Relaxed structures: Fm-3m KF(100) on R3m KBrO3(11-20)

6 cells of KF(100) on 3 of KBrO3(11-20), with [011] along [2-201]; the film is strained by +2.1% and −4.3% in the plane and +0.7% along its normal. The learned potential PET-MAD placed the film on the substrate, for up to three pairs of terminations. DFT then relaxed up to 6 Å on each side of the interface, with the rest of the substrate held and the rest of the film rigid, and the same atoms of each slab alone.

The interface (21 Br, 42 F, 63 K and 63 O atoms), relaxed in r2SCAN+rVV10:
189
Lattice="-3.7367 6.2914 0 -9.2344 -6.2914 0 0 0 51.2" pbc="T T F"
O -10.828 -1.426 6.624
O -6.504 -1.426 6.624
O -2.18 -1.426 6.624
Br -11.013 -2.824 7.503
Br -6.689 -2.824 7.503
Br -6.102 3.468 7.503
O -9.496 -3.494 7.624
O -5.172 -3.494 7.624
O -4.585 2.798 7.624
K -8.721 -0.009 7.804
K -4.397 -0.009 7.804
K -0.074 -0.009 7.804
O -11.328 -2.247 9.034
O -7.005 -2.247 9.034
O -6.418 4.045 9.034
O -10.978 1.011 9.339
O -6.654 1.011 9.339
O -2.33 1.011 9.339
K -9.055 -3.283 10.606
O -9.217 -0.412 10.649
O -4.893 -0.412 10.649
Br -10.838 -0.02 10.644
Br -6.514 -0.02 10.644
Br -2.191 -0.02 10.644
K -8.468 3.009 10.606
K -4.144 3.009 10.606
O -4.306 5.88 10.649
O -11.008 0.98 11.967
O -6.684 0.98 11.967
O -2.36 0.98 11.967
O -11.301 -2.165 12.288
O -6.977 -2.165 12.288
O -6.391 4.126 12.288
O -9.505 -3.568 13.603
Br -6.811 -3.187 13.603
K -8.76 -0.144 13.603
K -4.436 -0.144 13.603
O -8.918 2.724 13.603
O -4.594 2.724 13.603
Br -6.224 3.104 13.603
Br -1.901 3.104 13.603
K -3.849 6.147 13.603
O -11.301 -2.165 14.919
O -6.977 -2.165 14.919
O -6.391 4.126 14.919
O -11.008 0.98 15.239
O -6.684 0.98 15.239
O -2.36 0.98 15.239
K -9.053 -3.29 16.555
O -9.211 -0.422 16.555
O -4.888 -0.422 16.555
Br -10.841 -0.041 16.555
Br -6.518 -0.041 16.555
Br -2.194 -0.041 16.555
K -8.466 3.002 16.555
K -4.143 3.002 16.555
O -4.301 5.87 16.555
O -11.008 0.98 17.871
O -6.684 0.98 17.871
O -2.36 0.98 17.871
O -11.301 -2.165 18.191
O -6.977 -2.165 18.191
O -6.391 4.126 18.191
O -9.505 -3.568 19.507
Br -6.811 -3.187 19.507
K -8.76 -0.144 19.507
K -4.436 -0.144 19.507
O -8.918 2.724 19.507
O -4.594 2.724 19.507
Br -6.224 3.104 19.507
Br -1.901 3.104 19.507
K -3.849 6.147 19.507
O -11.301 -2.165 20.822
O -6.977 -2.165 20.822
O -6.391 4.126 20.822
O -11.008 0.98 21.143
O -6.684 0.98 21.143
O -2.36 0.98 21.143
K -9.028 -3.328 22.427
O -9.203 -0.423 22.419
K -4.153 2.95 22.431
K -4.762 -3.204 22.472
Br -10.813 -0.027 22.457
Br -6.558 0.04 22.514
Br -2.201 -0.04 22.458
O -4.313 5.868 22.461
O -4.929 -0.32 22.589
O -10.936 1.014 23.758
O -2.357 0.956 23.778
O -6.766 1.124 23.762
O -11.245 -2.446 23.93
O -7.083 -2.191 24.028
O -6.325 3.964 23.999
O -9.397 -3.764 25.318
K -3.711 6.089 25.257
Br -10.844 -2.968 25.453
K -4.397 0.226 25.466
Br -6.837 -2.375 25.646
K -8.918 0.61 25.552
Br -6.116 3.557 25.588
O -5.257 -2.917 25.747
O -4.552 2.983 25.673
O -10.481 -1.522 26.185
O -6.752 -0.824 26.224
O -2.301 -1.249 26.312
F -9.386 1.128 28.275
F -4.429 0.211 28.43
K -5.004 -2.453 28.539
K -3.852 2.844 28.502
K -8.15 -4.588 28.553
K -6.92 0.543 28.628
F -1.398 2.226 28.59
F -3.257 5.452 28.625
K -9.992 -1.46 28.735
K -1.993 -0.375 28.738
F -6.345 3.127 28.66
F -7.517 -2.104 28.766
F -8.129 -4.61 31.233
F -5.036 -2.474 31.224
K -4.459 0.157 31.217
K -9.395 1.208 31.202
F -3.834 2.757 31.222
K -7.521 -1.992 31.318
F -9.998 -1.409 31.315
F -1.996 -0.394 31.312
F -6.941 0.633 31.259
K -1.367 2.237 31.256
K -6.311 3.255 31.272
K -3.249 5.374 31.27
K -8.132 -4.585 33.914
K -5.054 -2.488 33.914
F -7.527 -1.964 33.914
K -10 -1.44 33.914
K -1.976 -0.391 33.914
F -4.449 0.133 33.914
K -6.922 0.657 33.914
F -9.395 1.182 33.914
F -1.371 2.23 33.914
K -3.844 2.755 33.914
F -6.317 3.279 33.914
F -3.239 5.376 33.914
F -8.132 -4.585 36.571
F -5.054 -2.488 36.571
K -7.527 -1.964 36.571
F -10 -1.44 36.571
F -1.976 -0.391 36.571
K -4.449 0.133 36.571
F -6.922 0.657 36.571
K -9.395 1.182 36.571
K -1.371 2.23 36.571
F -3.844 2.755 36.571
K -6.317 3.279 36.571
K -3.239 5.376 36.571
K -8.132 -4.585 39.228
K -5.054 -2.488 39.228
F -7.527 -1.964 39.228
K -10 -1.44 39.228
K -1.976 -0.391 39.228
F -4.449 0.133 39.228
K -6.922 0.657 39.228
F -9.395 1.182 39.228
F -1.371 2.23 39.228
K -3.844 2.755 39.228
F -6.317 3.279 39.228
F -3.239 5.376 39.228
F -8.127 -4.585 41.896
F -5.049 -2.488 41.896
K -7.519 -1.956 41.887
F -9.996 -1.439 41.896
F -1.971 -0.391 41.896
K -4.441 0.142 41.887
F -6.918 0.658 41.896
K -9.387 1.19 41.887
K -1.363 2.239 41.887
F -3.84 2.755 41.896
K -6.309 3.287 41.887
K -3.231 5.384 41.887
K -8.133 -4.585 44.546
K -5.055 -2.487 44.546
F -7.529 -1.966 44.524
K -10.001 -1.439 44.546
K -1.976 -0.39 44.546
F -4.451 0.131 44.524
K -6.923 0.658 44.546
F -9.397 1.18 44.524
F -1.373 2.228 44.524
K -3.845 2.755 44.546
F -6.319 3.277 44.524
F -3.241 5.374 44.524

The strained slab of Fm-3m KF(100) alone (42 F and 42 K atoms), relaxed in r2SCAN+rVV10:
84
Lattice="-3.7367 6.2914 0 -9.2344 -6.2914 0 0 0 30.24" pbc="T T F"
K -8.131 -4.582 7.145
K -5.053 -2.485 7.145
K -9.999 -1.437 7.145
K -1.975 -0.388 7.145
K -6.921 0.66 7.145
K -3.843 2.758 7.145
F -7.526 -1.962 7.162
F -4.448 0.136 7.162
F -9.395 1.184 7.162
F -1.37 2.233 7.162
F -6.317 3.281 7.162
F -3.239 5.378 7.162
F -8.132 -4.583 9.801
F -5.053 -2.486 9.801
K -7.526 -1.961 9.807
F -10 -1.437 9.801
F -1.975 -0.388 9.801
K -4.448 0.136 9.807
F -6.922 0.66 9.801
K -9.394 1.185 9.807
K -1.369 2.233 9.807
F -3.844 2.757 9.801
K -6.316 3.282 9.807
K -3.238 5.379 9.807
K -8.13 -4.583 12.463
K -5.052 -2.486 12.463
F -7.525 -1.962 12.463
K -9.999 -1.437 12.463
K -1.974 -0.389 12.463
F -4.447 0.136 12.463
K -6.92 0.66 12.463
F -9.394 1.184 12.463
F -1.369 2.233 12.463
K -3.842 2.757 12.463
F -6.316 3.281 12.463
F -3.237 5.378 12.463
F -8.13 -4.583 15.12
F -5.052 -2.486 15.12
K -7.525 -1.962 15.12
F -9.999 -1.437 15.12
F -1.974 -0.389 15.12
K -4.447 0.136 15.12
F -6.92 0.66 15.12
K -9.394 1.184 15.12
K -1.369 2.233 15.12
F -3.842 2.757 15.12
K -6.316 3.281 15.12
K -3.237 5.378 15.12
K -8.13 -4.583 17.777
K -5.052 -2.486 17.777
F -7.525 -1.962 17.777
K -9.999 -1.437 17.777
K -1.974 -0.389 17.777
F -4.447 0.136 17.777
K -6.92 0.66 17.777
F -9.394 1.184 17.777
F -1.369 2.233 17.777
K -3.842 2.757 17.777
F -6.316 3.281 17.777
F -3.237 5.378 17.777
F -8.126 -4.582 20.445
F -5.048 -2.485 20.445
K -7.517 -1.953 20.436
F -9.994 -1.437 20.445
F -1.97 -0.388 20.445
K -4.439 0.144 20.436
F -6.916 0.661 20.445
K -9.386 1.193 20.436
K -1.361 2.241 20.436
F -3.838 2.758 20.445
K -6.307 3.29 20.436
K -3.229 5.387 20.436
K -8.131 -4.582 23.095
K -5.053 -2.485 23.095
F -7.527 -1.963 23.073
K -9.999 -1.436 23.095
K -1.975 -0.388 23.095
F -4.449 0.134 23.073
K -6.921 0.661 23.095
F -9.396 1.182 23.073
F -1.371 2.231 23.073
K -3.843 2.758 23.095
F -6.318 3.28 23.073
F -3.24 5.377 23.073
